Relaxed structures from a DFT study of these cases:
- Sn in place of one Al atom in the top plane of the Al-terminated Al3Ta(110) surface
- Sn in place of one Al atom 1.1 Å below the Al-terminated Al3Ta(110) surface
- Sn in place of one Al atom 4.0 Å below the Al-terminated Al3Ta(110) surface
- Sn in place of one Al atom 5.3 Å below the Al-terminated Al3Ta(110) surface

They can include metastable forms, forms that only their symmetry keeps from distorting, and reference structures, such as a clean host or a free molecule. Many lattices were held, and may come from another functional. Learned potentials proposed many of the starting structures, and made any amorphous part.

A slab (41 Al, 1 Sn and 12 Ta atoms), relaxed in rev-vdW-DF2 with the first 18 atoms held:
54
Lattice="8.5481 0 0 -4.2741 8.1571 0 0 0 24.4" pbc="T T F"
Al 2.137 1.359 5.5
Al 6.411 1.359 5.5
Al -2.137 4.079 5.5
Al 2.137 4.079 5.5
Al -2.137 6.798 5.5
Al 2.137 6.798 5.5
Ta 0 0 6.859
Al 4.274 0 6.859
Al 0 2.719 6.859
Ta 4.274 2.719 6.859
Ta 0 5.438 6.859
Al 4.274 5.438 6.859
Al 2.137 1.359 8.219
Al 6.411 1.359 8.219
Al -2.137 4.079 8.219
Al 2.137 4.079 8.219
Al -2.137 6.798 8.219
Al 2.137 6.798 8.219
Al 0.002 0 9.591
Ta 4.274 0 9.607
Ta 0.001 2.719 9.606
Al 4.281 2.721 9.59
Al -0.003 5.437 9.59
Ta 4.273 5.439 9.606
Al 2.137 1.358 10.943
Al 6.412 1.362 10.942
Al 2.137 4.078 10.94
Al -2.138 6.795 10.942
Al 2.136 6.799 10.943
Al -2.137 4.079 10.964
Al 4.276 0.001 12.309
Ta 8.547 0 12.31
Al 0 2.719 12.311
Ta 4.279 2.721 12.313
Ta -0.007 5.437 12.313
Al 4.275 5.439 12.311
Al 2.137 1.358 13.643
Al 6.412 1.364 13.636
Al 2.136 4.079 13.638
Al -2.139 6.794 13.636
Al 2.135 6.8 13.643
Al 6.41 4.079 13.725
Ta 4.273 0.001 15.011
Ta 0.023 2.7 14.999
Ta 4.248 5.458 14.999
Al -0.001 0.001 15.244
Al 4.264 2.726 15.206
Al 0.006 5.433 15.207
Al 6.395 1.316 16.269
Al 2.135 1.382 16.281
Al 2.135 4.079 16.274
Al -2.123 6.843 16.269
Al 2.137 6.777 16.281
Sn 6.41 4.079 16.678

A slab (41 Al, 1 Sn and 12 Ta atoms), relaxed in rev-vdW-DF2 with the first 18 atoms held:
54
Lattice="8.5481 0 0 -4.2741 8.1571 0 0 0 24.4" pbc="T T F"
Al 2.137 1.359 5.5
Al 6.411 1.359 5.5
Al -2.137 4.079 5.5
Al 2.137 4.079 5.5
Al -2.137 6.798 5.5
Al 2.137 6.798 5.5
Ta 0 0 6.859
Al 4.274 0 6.859
Al 0 2.719 6.859
Ta 4.274 2.719 6.859
Ta 0 5.438 6.859
Al 4.274 5.438 6.859
Al 2.137 1.359 8.219
Al 6.411 1.359 8.219
Al -2.137 4.079 8.219
Al 2.137 4.079 8.219
Al -2.137 6.798 8.219
Al 2.137 6.798 8.219
Al 0 0 9.593
Ta 4.274 0 9.606
Ta 0 2.717 9.611
Al 4.274 2.72 9.587
Al 0 5.437 9.587
Ta 4.274 5.44 9.611
Al 2.135 1.359 10.941
Al 6.413 1.359 10.941
Al -2.137 4.078 10.942
Al 2.137 4.078 10.942
Al -2.139 6.798 10.941
Al 2.139 6.798 10.941
Ta 0 0 12.333
Al 4.274 0 12.3
Al 0 2.711 12.32
Ta 4.274 2.723 12.308
Ta 0 5.434 12.308
Al 4.274 5.446 12.32
Al 2.154 1.368 13.643
Al 6.393 1.368 13.643
Al -2.137 4.079 13.647
Al 2.137 4.079 13.647
Al -2.12 6.789 13.643
Al 2.119 6.789 13.643
Ta 4.274 0 15.003
Ta 0 2.731 15.02
Ta 4.274 5.426 15.02
Al 4.274 2.742 15.183
Al 0 5.415 15.183
Sn 0 0 15.503
Al 2.256 1.398 16.322
Al 6.292 1.398 16.322
Al -2.137 4.078 16.296
Al 2.137 4.079 16.296
Al -2.018 6.759 16.322
Al 2.018 6.759 16.322

A slab (41 Al, 1 Sn and 12 Ta atoms), relaxed in rev-vdW-DF2 with the first 18 atoms held:
54
Lattice="8.5481 0 0 -4.2741 8.1571 0 0 0 24.4" pbc="T T F"
Al 2.137 1.359 5.5
Al 6.411 1.359 5.5
Al -2.137 4.079 5.5
Al 2.137 4.079 5.5
Al -2.137 6.798 5.5
Al 2.137 6.798 5.5
Ta 0 0 6.859
Al 4.274 0 6.859
Al 0 2.719 6.859
Ta 4.274 2.719 6.859
Ta 0 5.438 6.859
Al 4.274 5.438 6.859
Al 2.137 1.359 8.219
Al 6.411 1.359 8.219
Al -2.137 4.079 8.219
Al 2.137 4.079 8.219
Al -2.137 6.798 8.219
Al 2.137 6.798 8.219
Al 0 0.001 9.597
Ta 4.274 0.005 9.618
Ta 0 2.714 9.618
Al 4.274 2.718 9.597
Al 0.001 5.438 9.586
Ta 4.274 5.438 9.59
Al -2.096 4.059 10.938
Al 2.096 4.058 10.938
Al -2.096 6.817 10.938
Al 2.096 6.817 10.938
Al 2.137 1.359 10.96
Al 6.411 1.359 10.96
Ta 0 0.035 12.337
Al 0 2.727 12.337
Ta 4.274 2.683 12.337
Ta 0 5.438 12.332
Al 0 8.148 12.337
Sn 4.274 5.438 12.356
Al 2.137 1.359 13.673
Al 6.411 1.359 13.673
Al -2.09 4.058 13.705
Al 2.09 4.058 13.706
Al -2.09 6.817 13.706
Al 2.09 6.817 13.706
Ta 4.274 0.006 15.053
Ta 0 2.713 15.053
Ta 4.274 5.438 15.111
Al 4.274 2.72 15.294
Al 0 5.438 15.301
Al 4.274 8.155 15.294
Al 2.137 1.359 16.319
Al 6.411 1.359 16.319
Al -2.133 4.075 16.343
Al 2.133 4.075 16.343
Al -2.133 6.8 16.343
Al 2.132 6.8 16.343

A slab (41 Al, 1 Sn and 12 Ta atoms), relaxed in rev-vdW-DF2 with the first 18 atoms held:
54
Lattice="8.5481 0 0 -4.2741 8.1571 0 0 0 24.4" pbc="T T F"
Al 2.137 1.359 5.5
Al 6.411 1.359 5.5
Al -2.137 4.079 5.5
Al 2.137 4.079 5.5
Al -2.137 6.798 5.5
Al 2.137 6.798 5.5
Ta 0 0 6.859
Al 4.274 0 6.859
Al 0 2.719 6.859
Ta 4.274 2.719 6.859
Ta 0 5.438 6.859
Al 4.274 5.438 6.859
Al 2.137 1.359 8.219
Al 6.411 1.359 8.219
Al -2.137 4.079 8.219
Al 2.137 4.079 8.219
Al -2.137 6.798 8.219
Al 2.137 6.798 8.219
Al 0.001 0 9.595
Ta 4.274 0 9.627
Ta -0.019 2.712 9.62
Al 4.359 2.699 9.585
Ta 4.293 5.445 9.619
Al -0.085 5.458 9.585
Al 2.136 1.29 10.962
Al 6.41 1.366 10.969
Al -2.137 4.079 10.974
Sn 2.137 4.079 10.992
Al -2.136 6.791 10.969
Al 2.138 6.867 10.962
Ta 0 0 12.331
Al 4.274 0 12.345
Al -0.087 2.697 12.37
Ta 4.293 2.713 12.352
Ta -0.019 5.444 12.352
Al 4.361 5.46 12.369
Al 6.405 1.348 13.694
Al 2.133 1.367 13.675
Al -2.138 4.078 13.707
Al -2.133 6.81 13.694
Al 2.14 6.79 13.675
Al 2.137 4.078 13.774
Ta 4.273 0 15.051
Ta 0 2.72 15.063
Ta 4.273 5.437 15.063
Al 8.547 0 15.286
Al 4.276 2.718 15.292
Al -0.003 5.439 15.292
Al 2.14 1.359 16.321
Al 6.411 1.359 16.332
Al -2.137 4.078 16.341
Al -2.138 6.798 16.332
Al 2.132 6.798 16.322
Al 2.137 4.079 16.383
